Relaxed structures from a DFT study of these cases:
- bis(ethylcyclopentadienyl)ruthenium adsorbed on a full inhibitor layer of butyl(dimethylamino)dimethylsilane (bound by SiMe2(nBu)(NMe2) + H* → SiC6H15* + C2H7N; 0.7 per nm²) on methylated amorphous SiO2 (a model of SiOCH), with 2.8 Si-CH3 and 1.4 OH per nm²
- the reaction O-H* + Ru(EtCp)2 → O-Ru(EtCp)* + EtCpH (Ru(EtCp)2 = bis(ethylcyclopentadienyl)ruthenium) at a full inhibitor layer of butyl(dimethylamino)dimethylsilane (bound by SiMe2(nBu)(NMe2) + H* → SiC6H15* + C2H7N; 0.7 per nm²) on methylated amorphous SiO2 (a model of SiOCH), with 2.8 Si-CH3 and 1.4 OH per nm²
- the reaction O-[C6H15Si]* + Ru(EtCp)2 → O-Ru(EtCp)* + [C6H15Si]EtCp (Ru(EtCp)2 = bis(ethylcyclopentadienyl)ruthenium) at a full inhibitor layer of butyl(dimethylamino)dimethylsilane (bound by SiMe2(nBu)(NMe2) + H* → SiC6H15* + C2H7N; 0.7 per nm²) on methylated amorphous SiO2 (a model of SiOCH), with 2.8 Si-CH3 and 1.4 OH per nm²

They can include metastable forms and reference structures, such as a clean host or a free molecule. Learned potentials proposed many of the starting structures, and made any amorphous part.

A slab (C24H52O56RuSi30), relaxed in r2SCAN+rVV10 with the first 34 atoms held:
163
Lattice="12.0481 0 0 -0.1842 12.0409 0 0 0 30" pbc="T T F"
H 6.495 8.504 6
H 1.397 2.37 6.221
H 5.891 4.253 6.189
H 11.44 11.547 6.236
O 0.269 11.591 6.618
O 0.771 2.226 6.933
O 8.161 3.645 7.092
H 10.633 4.226 7.212
Si 6.606 3.958 7.436
Si 6.571 8.685 7.449
Si 0.771 0.764 7.654
O 7.192 10.182 7.744
H 2.94 4.14 7.884
Si 9.444 3.98 8.027
O 5.941 2.668 8.148
O 7.549 7.546 8.092
O 5.076 8.57 8.086
O 2.237 0.405 8.21
O 6.488 5.182 8.481
O 9.145 0.083 8.704
O 11.695 0.874 8.784
O 9.067 5.368 8.81
O 3.884 10.753 8.875
O 9.703 2.679 8.951
Si 7.654 6.183 8.968
Si 7.948 10.878 9.001
Si 3.326 0.06 9.346
Si 10.2 1.178 9.301
Si 4.285 9.267 9.312
O 8.806 9.659 9.647
O 2.968 8.441 9.835
O 6.863 11.426 10.101
O 5.329 9.28 10.562
O 2.308 11.819 10.685
Si 3.014 4.296 9.332
O 2.998 5.889 9.48
O 4.472 1.165 9.663
Si 5.368 2.515 9.671
O 4.386 3.747 9.989
O 1.804 3.585 10.148
O 7.3 6.468 10.511
Si 2.844 7.027 10.586
O 6.536 2.626 10.814
O 10.323 1.079 10.903
Si 9.205 9.482 11.211
O 1.402 6.81 11.3
O 11.726 3.249 11.538
O 10.685 10.025 11.475
O 4.132 7.034 11.586
Si 1.295 3.311 11.663
O 9.023 7.967 11.714
Si 7.094 11.465 11.714
Si 10.469 2.32 11.932
O 9.045 3.148 11.875
Si 7.68 7.089 11.945
Si 4.972 8.399 11.919
Si 7.581 2.408 12.04
Si 2.007 0.295 12.133
O 7.937 0.843 12.061
O 8.177 10.349 12.095
O 1.972 1.931 12.223
O 0.316 11.836 12.332
O 6.412 7.958 12.516
O 1.669 4.581 12.631
O 5.863 11.27 12.744
Si 1.147 6.129 12.758
Si 11.438 10.605 12.78
O 3.987 9.246 12.878
O 8.022 5.949 13.008
O 0.291 9.36 13.278
O 2.737 11.613 13.262
O 10.771 1.805 13.418
O 11.688 6.136 13.365
O 7.08 2.75 13.545
H 9.232 3.883 13.728
O 1.925 7.167 13.756
O 10.403 11.227 13.878
Si 3.36 10.28 13.962
Si 1.135 8.483 14.349
Si 5.977 11.238 14.41
Si 10.333 0.686 14.505
H 3.117 3.878 14.452
O 9.199 4.281 14.609
Si 8.503 5.76 14.555
H 7.07 9.099 14.632
H 4.827 3.623 14.748
H 8.28 10.369 14.739
O 8.785 0.998 14.835
O 6.251 0.714 14.944
Si 7.395 1.862 14.919
Si 11.287 6.497 14.943
O 2.268 9.501 14.889
O 9.693 6.815 14.959
C 7.269 10.095 15.031
O 4.533 10.725 14.955
H 3.688 1.467 15.054
C 3.843 3.607 15.221
H 6.217 5.42 15.331
H 1.412 2.333 15.447
O 0.044 7.877 15.381
H 6.764 7.076 15.584
C 7.062 6.027 15.655
O 11.214 0.852 15.815
C 3.519 2.24 15.808
H 11.418 4.195 15.803
H 3.82 4.388 15.988
H 0.87 5.1 16.088
C 11.827 5.164 16.087
H 7.214 10.048 16.123
C 2.081 2.142 16.297
H 1.89 12.018 16.262
C 7.271 2.8 16.489
H 6.407 3.463 16.494
H 4.204 2.004 16.632
H 8.166 3.381 16.696
H 7.277 5.813 16.701
C 1.744 0.787 16.927
H 1.883 2.944 17.018
H 11.509 5.392 17.108
H 11.741 10.124 17.058
H 8.661 8.332 17.164
Si 11.971 0.553 17.251
H 7.13 2.072 17.291
H 5.711 11.461 17.394
H 8.349 12.029 17.452
H 6.067 7.83 17.76
C 11.402 10.856 17.795
H 2.312 0.653 17.856
H 10.331 10.7 17.955
H 3.601 10.713 18.091
H 11.637 2.821 18.171
C 8.233 8.262 18.153
C 6.319 11.568 18.28
C 7.715 11.873 18.313
H 10.232 1.805 18.487
C 11.324 1.815 18.46
C 6.865 7.99 18.468
H -0.138 10.632 18.738
H 4.145 9.313 19.009
C 3.659 10.286 19.093
Ru 7.39 9.943 19.265
C 8.942 8.41 19.384
H 2.637 10.134 19.446
H 11.688 1.63 19.474
H 9.996 8.625 19.474
C 5.846 11.447 19.625
C 8.115 11.952 19.683
C 6.739 7.968 19.89
H 9.292 0.132 20.043
C 4.433 11.19 20.046
H 4.099 0.113 20.135
H 5.833 7.777 20.446
C 8.023 8.232 20.468
C 6.964 11.689 20.488
H 4.441 10.756 21.05
H 6.932 11.68 21.568
H 10.413 8.879 21.833
C 8.341 8.232 21.93
H 9.252 10.192 22.021
H 8.593 7.208 22.234
C 9.479 9.167 22.319
H 7.435 8.499 22.483
H 9.648 9.146 23.396

A slab (C24H52O56RuSi30), relaxed in r2SCAN+rVV10 with the first 34 atoms held:
163
Lattice="12.0481 0 0 -0.1842 12.0409 0 0 0 30" pbc="T T F"
H 6.495 8.504 6
H 1.397 2.37 6.221
H 5.891 4.253 6.189
H 11.44 11.547 6.236
O 0.269 11.591 6.618
O 0.771 2.226 6.933
O 8.161 3.645 7.092
H 10.633 4.226 7.212
Si 6.606 3.958 7.436
Si 6.571 8.685 7.449
Si 0.771 0.764 7.654
O 7.192 10.182 7.744
H 2.94 4.14 7.884
Si 9.444 3.98 8.027
O 5.941 2.668 8.148
O 7.549 7.546 8.092
O 5.076 8.57 8.086
O 2.237 0.405 8.21
O 6.488 5.182 8.481
O 9.145 0.083 8.704
O 11.695 0.874 8.784
O 9.067 5.368 8.81
O 3.884 10.753 8.875
O 9.703 2.679 8.951
Si 7.654 6.183 8.968
Si 7.948 10.878 9.001
Si 3.326 0.06 9.346
Si 10.2 1.178 9.301
Si 4.285 9.267 9.312
O 8.806 9.659 9.647
O 2.968 8.441 9.835
O 6.863 11.426 10.101
O 5.329 9.28 10.562
O 2.308 11.819 10.685
Si 3.014 4.298 9.332
O 3.006 5.892 9.475
O 4.473 1.164 9.663
Si 5.366 2.516 9.67
O 4.384 3.747 9.989
O 1.803 3.592 10.151
O 7.3 6.472 10.51
Si 2.85 7.026 10.585
O 6.535 2.634 10.81
O 10.324 1.081 10.902
Si 9.207 9.485 11.211
O 1.409 6.8 11.298
O 11.727 3.256 11.538
O 10.687 10.029 11.474
O 4.138 7.034 11.585
Si 1.297 3.312 11.666
O 9.024 7.971 11.716
Si 7.094 11.468 11.715
Si 10.469 2.326 11.926
O 9.044 3.152 11.87
Si 7.683 7.09 11.945
Si 4.976 8.401 11.922
Si 7.577 2.416 12.036
Si 2.01 0.292 12.135
O 7.93 0.851 12.056
O 8.181 10.355 12.095
O 1.967 1.928 12.221
O 0.323 11.823 12.344
O 6.416 7.958 12.521
O 1.681 4.576 12.641
Si 1.155 6.124 12.757
Si 11.438 10.596 12.786
O 5.869 11.269 12.751
O 3.988 9.244 12.882
O 8.034 5.942 12.998
O 0.267 9.338 13.29
O 2.75 11.619 13.258
O 10.766 1.806 13.411
O 11.693 6.127 13.356
O 7.073 2.765 13.54
H 9.241 3.863 13.702
O 1.927 7.165 13.756
O 10.401 11.227 13.88
Si 3.358 10.28 13.963
Si 1.134 8.475 14.359
Si 5.963 11.259 14.417
Si 10.317 0.689 14.492
Si 8.516 5.735 14.541
O 9.209 4.254 14.585
H 2.989 3.71 14.705
H 8.274 10.382 14.684
O 8.762 0.986 14.802
H 7.05 9.124 14.786
O 6.219 0.743 14.936
Si 7.386 1.865 14.906
Si 11.297 6.473 14.937
O 2.251 9.517 14.879
H 4.704 3.463 14.984
O 9.703 6.783 14.965
O 4.529 10.728 14.956
C 7.282 10.154 15.064
H 3.56 1.302 15.284
H 6.28 5.272 15.412
H 6.666 6.984 15.411
O 0.047 7.851 15.388
C 3.725 3.441 15.468
C 7.069 5.993 15.629
H 1.312 2.251 15.737
O 11.187 0.886 15.807
H 11.345 4.175 15.805
H 4.15 6.519 15.752
H 0.875 4.96 15.955
C 3.412 2.068 16.051
C 11.844 5.112 16.051
H 3.708 4.217 16.24
H 7.298 10.222 16.155
H 1.736 11.86 16.41
C 7.305 2.757 16.51
C 1.981 1.981 16.564
H 6.388 3.338 16.614
C 3.931 7.188 16.57
H 8.163 3.403 16.678
H 7.293 5.959 16.694
H 5.8 8.406 16.775
H 4.117 1.82 16.854
H 11.423 10.017 16.991
C 1.585 0.599 17.107
H 11.637 5.357 17.096
H 1.835 6.632 17.12
C 4.799 8.185 17.106
Si 11.781 0.448 17.284
H 7.292 1.986 17.286
H 1.819 2.744 17.337
C 2.698 7.256 17.286
H 9.901 10.726 17.53
C 10.988 10.767 17.656
H 2.101 0.394 18.053
C 4.103 8.862 18.149
H 11.361 2.69 18.232
C 2.796 8.293 18.268
H 0.035 7.666 18.391
C 11.099 1.668 18.515
H 10.009 1.606 18.561
H 4.255 3.811 18.619
H 6.662 5.001 18.567
H 7.419 7.977 18.553
Ru 4.299 6.756 18.682
H 4.484 9.682 18.739
H 11.207 10.47 18.684
H 1.341 9.729 18.789
H 8.434 6.61 19.021
C 4.559 4.65 19.227
C 5.836 5.287 19.199
C 1.718 8.778 19.184
C 0.556 7.807 19.341
C 7.954 7.52 19.388
H 11.486 1.488 19.521
H 0.91 6.831 19.683
H 8.746 8.2 19.706
H 11.877 8.18 20.064
C 3.767 5.301 20.22
C 5.845 6.341 20.169
H 2.156 9.007 20.16
H 2.756 5.043 20.495
C 6.998 7.222 20.537
C 4.558 6.339 20.799
H 6.601 8.158 20.942
H 7.554 6.748 21.356
H 4.249 7.007 21.589

A slab (C24H52O56RuSi30), relaxed in r2SCAN+rVV10 with the first 34 atoms held:
163
Lattice="12.0481 0 0 -0.1842 12.0409 0 0 0 30" pbc="T T F"
H 6.495 8.504 6
H 1.397 2.37 6.221
H 5.891 4.253 6.189
H 11.44 11.547 6.236
O 0.269 11.591 6.618
O 0.771 2.226 6.933
O 8.161 3.645 7.092
H 10.633 4.226 7.212
Si 6.606 3.958 7.436
Si 6.571 8.685 7.449
Si 0.771 0.764 7.654
O 7.192 10.182 7.744
H 2.94 4.14 7.884
Si 9.444 3.98 8.027
O 5.941 2.668 8.148
O 7.549 7.546 8.092
O 5.076 8.57 8.086
O 2.237 0.405 8.21
O 6.488 5.182 8.481
O 9.145 0.083 8.704
O 11.695 0.874 8.784
O 9.067 5.368 8.81
O 3.884 10.753 8.875
O 9.703 2.679 8.951
Si 7.654 6.183 8.968
Si 7.948 10.878 9.001
Si 3.326 0.06 9.346
Si 10.2 1.178 9.301
Si 4.285 9.267 9.312
O 8.806 9.659 9.647
O 2.968 8.441 9.835
O 6.863 11.426 10.101
O 5.329 9.28 10.562
O 2.308 11.819 10.685
Si 3.014 4.297 9.332
O 3.005 5.891 9.477
O 4.473 1.163 9.663
Si 5.367 2.515 9.67
O 4.383 3.745 9.99
O 1.801 3.591 10.148
O 7.304 6.464 10.514
Si 2.844 7.026 10.585
O 6.535 2.628 10.813
O 10.325 1.083 10.903
Si 9.205 9.482 11.212
O 1.4 6.804 11.296
O 11.725 3.256 11.539
O 10.686 10.024 11.477
O 4.13 7.035 11.588
Si 1.294 3.314 11.664
O 9.021 7.969 11.717
Si 7.096 11.468 11.714
Si 10.466 2.326 11.93
O 9.042 3.154 11.871
Si 7.678 7.091 11.948
Si 4.97 8.401 11.919
Si 7.58 2.411 12.039
Si 2.006 0.296 12.133
O 7.939 0.847 12.057
O 8.178 10.351 12.096
O 1.969 1.932 12.221
O 0.316 11.834 12.332
O 6.411 7.962 12.514
O 1.676 4.58 12.635
O 5.864 11.273 12.742
Si 1.151 6.128 12.758
Si 11.437 10.604 12.783
O 3.985 9.251 12.876
O 8.014 5.96 13.023
O 0.287 9.359 13.286
O 2.737 11.616 13.262
O 10.764 1.809 13.417
O 11.694 6.135 13.37
O 7.077 2.752 13.542
H 9.212 3.898 13.742
O 1.93 7.17 13.752
O 10.403 11.231 13.88
Si 3.36 10.283 13.962
Si 1.139 8.483 14.352
Si 5.977 11.242 14.407
Si 10.325 0.69 14.502
H 3.089 3.933 14.54
O 9.177 4.291 14.624
Si 8.5 5.779 14.569
H 7.058 9.1 14.623
H 8.279 10.359 14.721
O 8.774 0.995 14.826
H 4.802 3.663 14.802
O 6.243 0.718 14.94
Si 7.388 1.864 14.917
Si 11.293 6.495 14.947
O 2.269 9.504 14.89
H 3.661 1.498 15.037
O 9.702 6.824 14.96
C 7.269 10.093 15.022
O 4.534 10.726 14.955
C 3.825 3.63 15.287
H 6.209 5.508 15.378
O 0.057 7.869 15.389
H 1.395 2.367 15.503
C 7.085 6.074 15.696
H 6.827 7.135 15.664
O 11.199 0.87 15.816
C 3.507 2.241 15.824
H 11.395 4.192 15.81
H 3.815 4.379 16.085
H 0.861 5.072 16.093
C 11.819 5.155 16.09
H 7.223 10.041 16.114
H 1.856 12.011 16.191
C 2.076 2.129 16.331
C 7.267 2.808 16.483
H 6.456 3.533 16.453
H 4.204 1.97 16.626
H 8.194 3.325 16.722
H 7.316 5.822 16.731
C 1.734 0.749 16.901
H 11.639 10.103 16.989
H 1.896 2.897 17.093
H 11.505 5.392 17.11
Si 11.962 0.529 17.24
H 7.044 2.097 17.281
H 8.586 8.298 17.31
H 5.591 11.329 17.292
H 8.209 12.001 17.431
H 2.316 0.56 17.811
C 11.359 10.832 17.754
H 6.023 7.704 17.947
H 3.527 10.465 17.939
H 10.289 10.716 17.952
H 11.603 2.787 18.18
C 6.158 11.508 18.192
C 8.163 8.268 18.304
C 7.54 11.866 18.269
C 11.336 1.771 18.478
H 10.246 1.726 18.553
C 6.811 7.949 18.641
H -0.155 10.567 18.671
H 4.024 9.182 19.039
C 3.518 10.147 18.983
H 2.475 10.008 19.275
Ru 7.245 9.978 19.306
H 11.749 1.594 19.474
C 8.865 8.532 19.519
C 5.629 11.44 19.52
H 9.906 8.807 19.591
C 7.873 12.032 19.649
H 3.835 0.069 19.859
C 4.206 11.163 19.888
H 9.025 0.263 20.041
C 6.687 8.016 20.062
C 6.697 11.768 20.417
H 5.791 7.822 20.633
C 7.956 8.382 20.616
H 4.169 10.824 20.927
H 6.617 11.811 21.493
H 10.274 9.338 21.905
C 8.276 8.499 22.073
H 8.992 10.537 22.057
H 8.622 7.523 22.436
C 9.324 9.555 22.397
H 7.352 8.713 22.617
H 9.513 9.603 23.47

A slab (C10H34O56Si30), relaxed in r2SCAN+rVV10 with the first 34 atoms held:
130
Lattice="12.0481 0 0 -0.1842 12.0409 0 0 0 27.5" pbc="T T F"
H 6.495 8.504 6
H 1.397 2.37 6.221
H 5.891 4.253 6.189
H 11.44 11.547 6.235
O 0.269 11.591 6.618
O 0.771 2.226 6.933
O 8.161 3.645 7.092
H 10.633 4.226 7.212
Si 6.606 3.958 7.436
Si 6.571 8.685 7.449
Si 0.771 0.764 7.654
O 7.192 10.182 7.743
H 2.94 4.14 7.884
Si 9.444 3.98 8.027
O 5.941 2.668 8.148
O 7.549 7.546 8.092
O 5.076 8.57 8.086
O 2.237 0.405 8.21
O 6.488 5.182 8.481
O 9.145 0.083 8.704
O 11.695 0.874 8.784
O 9.067 5.368 8.81
O 3.884 10.753 8.875
O 9.703 2.679 8.951
Si 7.654 6.183 8.968
Si 7.948 10.878 9
Si 3.326 0.06 9.347
Si 10.2 1.178 9.301
Si 4.285 9.267 9.312
O 8.806 9.659 9.647
O 2.968 8.441 9.835
O 6.863 11.426 10.101
O 5.329 9.28 10.562
O 2.308 11.819 10.685
Si 3.013 4.294 9.33
O 2.998 5.888 9.476
O 4.472 1.165 9.663
Si 5.367 2.516 9.67
O 4.383 3.747 9.99
O 1.802 3.581 10.143
O 7.305 6.462 10.517
Si 2.844 7.025 10.582
O 6.534 2.633 10.813
O 10.319 1.081 10.903
Si 9.201 9.48 11.213
O 1.4 6.807 11.292
O 11.723 3.252 11.533
O 10.681 10.02 11.48
O 4.13 7.033 11.584
Si 1.293 3.309 11.658
O 9.015 7.967 11.721
Si 7.092 11.467 11.715
Si 10.466 2.325 11.929
O 9.041 3.153 11.877
Si 4.966 8.4 11.917
Si 7.576 2.413 12.039
Si 7.671 7.09 11.953
Si 2.003 0.294 12.131
O 7.93 0.848 12.056
O 8.178 10.353 12.098
O 1.966 1.929 12.222
O 0.312 11.833 12.324
O 6.405 7.964 12.517
O 1.672 4.577 12.625
Si 1.148 6.125 12.748
O 5.865 11.267 12.746
Si 11.44 10.6 12.781
O 3.975 9.249 12.869
O 7.993 5.964 13.039
O 0.295 9.355 13.274
O 2.728 11.613 13.263
O 10.773 1.807 13.413
O 11.69 6.13 13.354
O 7.072 2.754 13.544
H 9.222 3.896 13.733
O 1.93 7.161 13.745
O 10.419 11.226 13.89
Si 3.353 10.278 13.958
Si 1.14 8.475 14.342
Si 5.966 11.244 14.412
Si 10.33 0.69 14.499
H 3.118 3.95 14.487
O 9.174 4.279 14.62
Si 8.499 5.769 14.578
H 7.047 9.102 14.696
H 8.271 10.365 14.738
O 8.772 0.98 14.798
H 4.824 3.71 14.82
O 6.235 0.721 14.939
Si 7.394 1.852 14.907
Si 11.295 6.487 14.934
O 2.268 9.493 14.886
O 4.526 10.722 14.95
H 3.695 1.528 15
O 9.705 6.811 14.957
C 7.262 10.111 15.052
C 3.827 3.66 15.264
H 1.403 2.354 15.432
O 0.055 7.862 15.375
H 6.232 5.462 15.458
C 7.11 6.042 15.746
H 6.833 7.099 15.731
O 11.185 0.895 15.821
C 3.514 2.265 15.787
H 11.428 4.177 15.777
H 3.771 4.409 16.061
H 0.884 5.077 16.051
C 11.84 5.144 16.064
H 7.218 10.107 16.144
H 1.868 12.01 16.087
C 2.076 2.125 16.269
C 7.307 2.745 16.507
H 4.198 2 16.602
H 6.436 3.396 16.57
H 8.205 3.324 16.709
C 1.757 0.731 16.82
H 7.38 5.785 16.771
H 11.713 10.074 16.829
H 1.87 2.883 17.035
H 11.538 5.363 17.091
Si 11.997 0.484 17.199
H 7.201 1.979 17.28
C 11.41 10.76 17.623
H 2.364 0.528 17.711
H 10.335 10.63 17.777
H 11.615 2.685 18.26
C 11.398 1.647 18.525
H -0.132 10.445 18.539
H 10.317 1.556 18.657
H 11.872 1.44 19.487

A slab (C24H52O56RuSi30), relaxed in r2SCAN+rVV10 with the first 34 atoms held:
163
Lattice="12.0481 0 0 -0.1842 12.0409 0 0 0 30" pbc="T T F"
H 6.495 8.504 6
H 1.397 2.37 6.221
H 5.891 4.253 6.189
H 11.44 11.547 6.235
O 0.269 11.591 6.618
O 0.771 2.226 6.933
O 8.161 3.645 7.092
H 10.633 4.226 7.212
Si 6.606 3.958 7.436
Si 6.571 8.685 7.449
Si 0.771 0.764 7.654
O 7.192 10.182 7.744
H 2.94 4.14 7.884
Si 9.444 3.98 8.027
O 5.941 2.668 8.148
O 7.549 7.546 8.092
O 5.076 8.57 8.086
O 2.237 0.405 8.21
O 6.488 5.182 8.481
O 9.145 0.083 8.704
O 11.695 0.874 8.784
O 9.067 5.368 8.81
O 3.884 10.753 8.875
O 9.703 2.679 8.951
Si 7.654 6.183 8.968
Si 7.948 10.878 9.001
Si 3.326 0.06 9.346
Si 10.2 1.178 9.301
Si 4.285 9.267 9.312
O 8.806 9.659 9.647
O 2.968 8.441 9.835
O 6.863 11.426 10.101
O 5.329 9.28 10.562
O 2.308 11.819 10.685
Si 3.031 4.291 9.32
O 3.055 5.888 9.443
O 4.471 1.161 9.662
Si 5.365 2.511 9.659
O 4.388 3.741 9.995
O 1.817 3.57 10.116
O 7.329 6.372 10.558
Si 2.864 7.013 10.552
O 6.549 2.632 10.762
O 10.352 1.1 10.903
O 1.403 6.759 11.212
Si 9.181 9.462 11.21
O 11.755 3.291 11.522
O 10.663 9.983 11.517
Si 1.323 3.3 11.636
O 4.123 7.037 11.586
O 8.998 7.937 11.643
O 9.062 3.201 11.703
Si 7.102 11.495 11.722
Si 10.467 2.392 11.885
Si 4.981 8.394 11.918
Si 7.628 2.473 11.955
Si 7.694 7.033 11.997
Si 1.952 0.27 12.114
O 7.93 0.887 12.052
O 8.166 10.354 12.095
O 1.941 1.901 12.205
O 0.269 11.799 12.323
O 6.411 7.939 12.507
O 1.784 4.556 12.587
Si 1.193 6.083 12.671
Si 11.371 10.604 12.825
O 5.892 11.293 12.789
O 4.02 9.25 12.903
O 8.069 6.091 13.248
O 2.652 11.56 13.241
O 11.741 6.004 13.272
O 10.716 1.896 13.393
O 7.15 2.91 13.436
O 0.162 9.36 13.437
O 1.923 7.175 13.647
H 10.018 8.315 13.921
O 10.327 11.303 13.867
Si 3.304 10.258 13.951
H 8.423 9.023 14.066
Si 1.08 8.393 14.361
Si 5.865 11.435 14.443
Si 10.264 0.772 14.457
H 5.154 5.763 14.624
C 9.129 8.359 14.551
H 3.328 1.54 14.652
O 6.116 0.966 14.815
O 8.711 1.075 14.795
Si 7.362 2.014 14.796
Si 8.533 6.62 14.778
Si 11.511 6.091 14.916
O 2.236 9.426 14.874
O 4.424 10.855 14.937
H 4.218 2.932 15.224
O 9.95 5.848 15.187
H 5.133 8.395 15.163
H 8.123 10.713 15.208
H 2.463 2.864 15.427
O 0.072 7.594 15.365
C 3.381 2.272 15.457
H 0.121 3.804 15.463
C 4.713 6.219 15.499
H 9.43 8.802 15.501
C 7.088 10.546 15.481
H 6.908 9.475 15.56
H 1.496 4.912 15.652
O 11.174 0.951 15.761
C 0.421 4.797 15.806
C 4.745 7.623 15.804
O 7.476 6.312 15.893
H 2.099 0.128 16.162
C 7.36 3.069 16.28
H 6.468 3.694 16.34
H 8.212 3.752 16.282
H 6.931 10.978 16.476
H 3.953 4.472 16.65
C 4.119 5.533 16.574
H 0.339 10.385 16.743
H 4.47 0.966 16.755
C 3.553 1.558 16.792
H 0.227 4.861 16.88
H 3.393 9.781 17.008
C 2.361 0.647 17.094
C 4.142 7.817 17.078
H 10.665 10.202 17.076
H 1.058 2.382 17.202
H 7.408 2.436 17.17
Si 11.565 0.53 17.305
Ru 5.957 6.577 17.307
C 11.573 10.72 17.393
H 8.616 9.057 17.467
H 3.674 2.278 17.612
C 3.791 6.512 17.567
C 1.137 1.388 17.658
H 8.972 6.251 17.659
C 3.862 9.13 17.747
H 2.467 11.901 17.797
H 4.804 9.621 18.01
H 9.239 0.659 18.135
H 10.06 2.211 18.314
C 10.187 1.129 18.412
C 8.078 8.981 18.415
H 7.253 9.697 18.363
H 11.807 10.389 18.409
H 7.413 4.275 18.544
H 3.309 6.307 18.511
C 8.386 6.354 18.572
C 7.527 7.605 18.575
H 1.27 1.561 18.731
C 7.276 5.337 18.668
H 1.993 8.579 18.69
C 2.955 9.017 18.966
C 6.178 5.902 19.344
C 6.333 7.326 19.282
H 9.072 6.311 19.436
H 2.763 10.002 19.393
H 10.379 0.906 19.464
H 9.369 10.386 19.458
H 9.885 8.705 19.598
C 9.012 9.36 19.569
H 5.656 8.061 19.694
H 5.354 5.369 19.797
H 3.39 8.395 19.752
H 8.496 9.278 20.528

A slab (C17H42O56RuSi30), relaxed in r2SCAN+rVV10 with the first 34 atoms held:
146
Lattice="12.0481 0 0 -0.1842 12.0409 0 0 0 30" pbc="T T F"
H 6.495 8.504 6
H 1.397 2.37 6.221
H 5.891 4.253 6.189
H 11.44 11.547 6.235
O 0.269 11.591 6.618
O 0.771 2.226 6.933
O 8.161 3.645 7.092
H 10.633 4.226 7.212
Si 6.606 3.958 7.436
Si 6.571 8.685 7.449
Si 0.771 0.764 7.654
O 7.192 10.182 7.744
H 2.94 4.14 7.884
Si 9.444 3.98 8.027
O 5.941 2.668 8.148
O 7.549 7.546 8.092
O 5.076 8.57 8.086
O 2.237 0.405 8.21
O 6.488 5.182 8.481
O 9.145 0.083 8.704
O 11.695 0.874 8.784
O 9.067 5.368 8.81
O 3.884 10.753 8.875
O 9.703 2.679 8.951
Si 7.654 6.183 8.968
Si 7.948 10.878 9.001
Si 3.326 0.06 9.346
Si 10.2 1.178 9.301
Si 4.285 9.267 9.312
O 8.806 9.659 9.647
O 2.968 8.441 9.835
O 6.863 11.426 10.101
O 5.329 9.28 10.562
O 2.308 11.819 10.685
Si 3.038 4.287 9.321
O 3.071 5.885 9.435
O 4.473 1.159 9.661
Si 5.369 2.507 9.659
O 4.397 3.738 9.998
O 1.829 3.562 10.123
O 7.319 6.371 10.545
Si 2.869 7.008 10.543
O 6.56 2.617 10.754
O 10.357 1.104 10.905
O 1.403 6.735 11.187
Si 9.18 9.474 11.213
O 11.772 3.275 11.539
Si 1.341 3.286 11.645
O 4.126 7.034 11.582
O 9.012 7.939 11.617
O 10.652 10.005 11.551
O 9.066 3.2 11.716
Si 7.094 11.5 11.725
Si 10.472 2.39 11.896
Si 4.996 8.382 11.918
Si 7.632 2.465 11.954
Si 7.71 7.035 11.966
Si 1.964 0.254 12.126
O 7.948 0.882 12.057
O 8.141 10.341 12.097
O 1.965 1.889 12.219
O 0.274 11.806 12.354
O 6.431 7.925 12.495
O 1.804 4.55 12.588
Si 1.192 6.072 12.652
O 5.878 11.339 12.793
O 4.06 9.221 12.938
Si 11.356 10.628 12.863
O 8.131 6.061 13.173
O 2.666 11.517 13.234
O 11.749 5.97 13.268
O 10.704 1.908 13.412
O 7.116 2.903 13.424
O 0.139 9.387 13.496
O 1.91 7.189 13.606
H 10.1 8.321 13.933
O 10.298 11.339 13.886
H 8.493 9.01 14.018
Si 3.322 10.23 13.972
Si 1.077 8.384 14.368
Si 10.233 0.805 14.49
C 9.183 8.344 14.518
Si 5.86 11.448 14.454
Si 8.594 6.605 14.679
O 8.684 1.146 14.839
Si 7.316 2.049 14.808
O 6.098 0.974 14.872
H 3.535 4.78 14.901
Si 11.528 6.044 14.916
H 4.221 7.391 14.937
O 2.256 9.388 14.886
H 2.994 1.228 14.962
O 4.434 10.843 14.957
H 8.141 10.71 15.112
O 9.957 5.818 15.167
O 0.092 7.544 15.363
H 6.937 9.439 15.356
C 7.116 10.513 15.402
H -0.008 3.735 15.482
H 9.426 8.757 15.498
H 4.064 2.446 15.626
H 1.441 4.743 15.656
O 7.459 6.325 15.743
O 11.118 0.966 15.812
C 3.158 1.873 15.824
C 0.365 4.709 15.81
C 3.804 5.35 15.779
C 4.178 6.741 15.798
H 2.318 2.57 15.879
H 7.953 4.017 16.134
C 7.215 3.218 16.226
H 6.164 3.62 16.209
Ru 5.778 5.585 16.423
H 6.988 10.826 16.444
H 1.491 11.827 16.436
H 5.374 9.004 16.823
H 0.182 4.801 16.884
H 4.102 0.325 16.965
H 11.566 10.22 16.968
C 3.278 1.032 17.088
C 3.878 4.852 17.12
C 4.529 7.095 17.145
H 7.339 2.725 17.189
H 9.839 10.445 17.247
C 1.986 0.268 17.373
Si 11.215 0.565 17.415
H 3.677 3.841 17.436
H 2.987 9.366 17.45
H 0.944 2.174 17.537
C 4.936 8.437 17.644
C 10.834 10.759 17.575
C 0.855 1.152 17.928
C 4.349 5.906 17.948
H 8.872 1.072 18.002
H 3.524 1.658 17.955
H 1.986 11.493 18.076
H 9.877 2.518 18.156
C 3.747 9.211 18.217
C 9.847 1.439 18.33
H 5.713 8.318 18.405
H 4.066 10.19 18.579
H 10.957 10.432 18.61
H 0.943 1.238 19.016
H 4.563 5.831 19.005
H 3.288 8.672 19.049
H 9.92 1.269 19.407
